Relaxed structures: Cu(111) on LaScO3(100) (orthorhombic perovskite structure)

The metal film is strained to fit the substrate, and the learned potential PET-MAD placed it. DFT then relaxed the substrate's upper half and the film's two nearest planes, with the rest of the film rigid.

The substrate's slab alone (24 La, 72 O and 24 Sc atoms), relaxed in r2SCAN+rVV10:
120
Lattice="-8.0714 5.6646 0 -8.0714 -11.3291 0 0 0 29.5457" pbc="T T F"
O -7.952 -10.438 5.5
O -12.227 -4.773 5.501
O -7.952 -4.773 5.5
O -4.155 -4.773 5.501
O -7.952 0.891 5.5
O -4.155 0.891 5.501
O -6.054 -7.992 6.114
O -6.054 -2.327 6.114
O -6.054 3.338 6.114
La -10.09 -5.555 6.211
La -10.09 0.109 6.211
La -2.018 0.109 6.211
Sc -7.97 -8.661 6.434
Sc -12.209 -2.997 6.433
Sc -7.97 -2.997 6.434
Sc -4.138 -2.997 6.433
Sc -7.97 2.668 6.434
Sc -4.138 2.668 6.433
O -10.089 -8.872 6.499
La -14.126 -5.694 6.536
La -6.055 -5.694 6.536
O -10.089 -3.208 6.499
La -6.055 -0.03 6.536
O -10.089 2.457 6.499
O -11.725 -6.863 7.526
O -8.454 -6.863 7.526
O -11.725 -1.199 7.526
O -8.454 -1.199 7.526
O -3.653 -1.199 7.526
O -8.454 4.466 7.526
O -7.659 -9.612 8.153
O -12.518 -3.946 8.154
O -7.659 -3.947 8.153
O -4.447 -3.946 8.154
O -7.659 1.717 8.153
O -4.447 1.719 8.154
La -10.09 -8.396 8.971
La -10.09 -2.731 8.971
La -2.019 -2.731 8.971
O -14.125 -6.23 9.076
O -6.054 -6.23 9.076
O -6.054 -0.566 9.076
Sc -12.13 -5.694 9.233
Sc -8.049 -5.694 9.234
Sc -4.059 -5.694 9.233
Sc -8.049 -0.029 9.234
Sc -4.059 -0.029 9.233
Sc -8.049 5.635 9.234
O -10.089 -5.135 9.326
O -10.089 0.529 9.326
O -2.018 0.529 9.326
La -14.125 -2.891 9.602
La -6.054 -2.891 9.602
La -6.054 2.773 9.602
O -11.69 -7.339 10.446
O -8.489 -7.339 10.446
O -11.69 -1.675 10.446
O -8.489 -1.675 10.446
O -3.618 -1.675 10.446
O -8.489 3.99 10.446
O -7.654 -10.172 10.974
O -12.525 -4.507 10.974
O -7.654 -4.507 10.974
O -4.453 -4.507 10.974
O -7.654 1.158 10.974
O -4.453 1.158 10.974
La -10.09 -5.723 11.819
La -10.09 -0.059 11.819
La -2.019 -0.059 11.819
O -6.054 -7.968 12.096
O -6.054 -2.303 12.096
O -6.054 3.361 12.096
Sc -8.095 -8.526 12.186
Sc -12.085 -2.862 12.186
Sc -8.095 -2.862 12.186
Sc -4.013 -2.862 12.186
Sc -8.095 2.803 12.186
Sc -4.014 2.803 12.186
O -10.09 -9.062 12.344
O -10.09 -3.398 12.344
O -10.09 2.267 12.344
La -14.125 -5.563 12.449
La -6.053 -5.563 12.449
La -6.053 0.101 12.449
O -11.697 -6.778 13.266
O -8.485 -6.78 13.267
O -11.697 -1.114 13.266
O -8.485 -1.116 13.267
O -3.626 -1.114 13.266
O -8.485 4.549 13.267
O -7.69 -9.697 13.892
O -12.49 -4.032 13.892
O -7.69 -4.032 13.892
O -4.419 -4.032 13.892
O -7.69 1.632 13.892
O -4.419 1.633 13.892
La -10.089 -8.527 14.883
O -14.126 -6.039 14.921
O -6.054 -6.039 14.921
La -10.089 -2.862 14.883
O -6.054 -0.375 14.921
La -10.089 2.802 14.883
Sc -12.006 -5.83 14.987
Sc -8.174 -5.83 14.986
Sc -12.006 -0.165 14.987
Sc -8.174 -0.165 14.986
Sc -3.935 -0.165 14.987
Sc -8.174 5.5 14.986
La -6.054 -8.388 15.206
La -6.054 -2.723 15.206
La -6.054 2.941 15.206
O -10.09 -5.16 15.306
O -10.09 0.505 15.306
O -2.018 0.505 15.306
O -11.988 -7.606 15.918
O -8.191 -7.606 15.918
O -11.988 -1.942 15.918
O -8.191 -1.942 15.918
O -3.917 -1.942 15.918
O -8.191 3.723 15.918

The strained film alone (96 Cu atoms), relaxed in r2SCAN+rVV10:
96
Lattice="-8.0714 5.6646 0 -8.0714 -11.3291 0 0 0 29.5457" pbc="T T F"
Cu -8.543 -9.159 18.087
Cu -6.189 -7.979 18.087
Cu -10.561 -7.743 18.087
Cu -8.207 -6.563 18.087
Cu -12.579 -6.326 18.087
Cu -5.853 -5.382 18.087
Cu -10.225 -5.146 18.087
Cu -14.597 -4.91 18.087
Cu -3.498 -4.202 18.087
Cu -7.87 -3.966 18.087
Cu -12.242 -3.73 18.087
Cu -5.516 -2.786 18.087
Cu -9.888 -2.55 18.087
Cu -3.162 -1.606 18.087
Cu -7.534 -1.37 18.087
Cu -11.906 -1.134 18.087
Cu -0.808 -0.426 18.087
Cu -5.18 -0.19 18.087
Cu -9.552 0.046 18.087
Cu -2.826 0.99 18.087
Cu -7.198 1.226 18.087
Cu -4.844 2.406 18.087
Cu -9.216 2.642 18.087
Cu -6.862 3.823 18.087
Cu -9.4 -10.344 20.095
Cu -7.046 -9.164 20.095
Cu -11.418 -8.928 20.095
Cu -9.064 -7.748 20.095
Cu -13.435 -7.512 20.095
Cu -6.709 -6.567 20.095
Cu -11.081 -6.331 20.095
Cu -15.453 -6.095 20.095
Cu -4.355 -5.387 20.095
Cu -8.727 -5.151 20.095
Cu -13.099 -4.915 20.095
Cu -6.373 -3.971 20.095
Cu -10.745 -3.735 20.095
Cu -4.019 -2.791 20.095
Cu -8.391 -2.555 20.095
Cu -12.763 -2.319 20.095
Cu -1.665 -1.611 20.095
Cu -6.037 -1.375 20.095
Cu -10.409 -1.139 20.095
Cu -3.683 -0.195 20.095
Cu -8.055 0.041 20.095
Cu -5.7 1.221 20.095
Cu -10.072 1.457 20.095
Cu -7.718 2.638 20.095
Cu -7.899 -10.346 22.116
Cu -9.917 -8.93 22.116
Cu -7.563 -7.75 22.116
Cu -11.935 -7.514 22.116
Cu -5.209 -6.57 22.116
Cu -9.581 -6.334 22.116
Cu -13.953 -6.098 22.116
Cu -7.227 -5.154 22.116
Cu -11.599 -4.918 22.116
Cu -4.873 -3.974 22.116
Cu -9.245 -3.738 22.116
Cu -13.617 -3.502 22.116
Cu -2.519 -2.794 22.116
Cu -6.89 -2.558 22.116
Cu -11.263 -2.322 22.116
Cu -4.536 -1.378 22.116
Cu -8.908 -1.142 22.116
Cu -2.182 -0.197 22.116
Cu -6.554 0.039 22.116
Cu -10.926 0.275 22.116
Cu -4.2 1.219 22.116
Cu -8.572 1.455 22.116
Cu -6.218 2.635 22.116
Cu -8.236 4.051 22.116
Cu -8.46 -9.009 24.172
Cu -6.106 -7.829 24.172
Cu -10.478 -7.593 24.172
Cu -8.124 -6.413 24.172
Cu -12.496 -6.177 24.172
Cu -5.769 -5.233 24.172
Cu -10.141 -4.997 24.172
Cu -14.513 -4.761 24.172
Cu -3.415 -4.052 24.172
Cu -7.787 -3.816 24.172
Cu -12.159 -3.58 24.172
Cu -5.433 -2.636 24.172
Cu -9.805 -2.4 24.172
Cu -3.079 -1.456 24.172
Cu -7.451 -1.22 24.172
Cu -11.823 -0.984 24.172
Cu -0.725 -0.276 24.172
Cu -5.097 -0.04 24.172
Cu -9.469 0.196 24.172
Cu -2.743 1.14 24.172
Cu -7.115 1.376 24.172
Cu -4.761 2.556 24.172
Cu -9.133 2.792 24.172
Cu -6.778 3.972 24.172
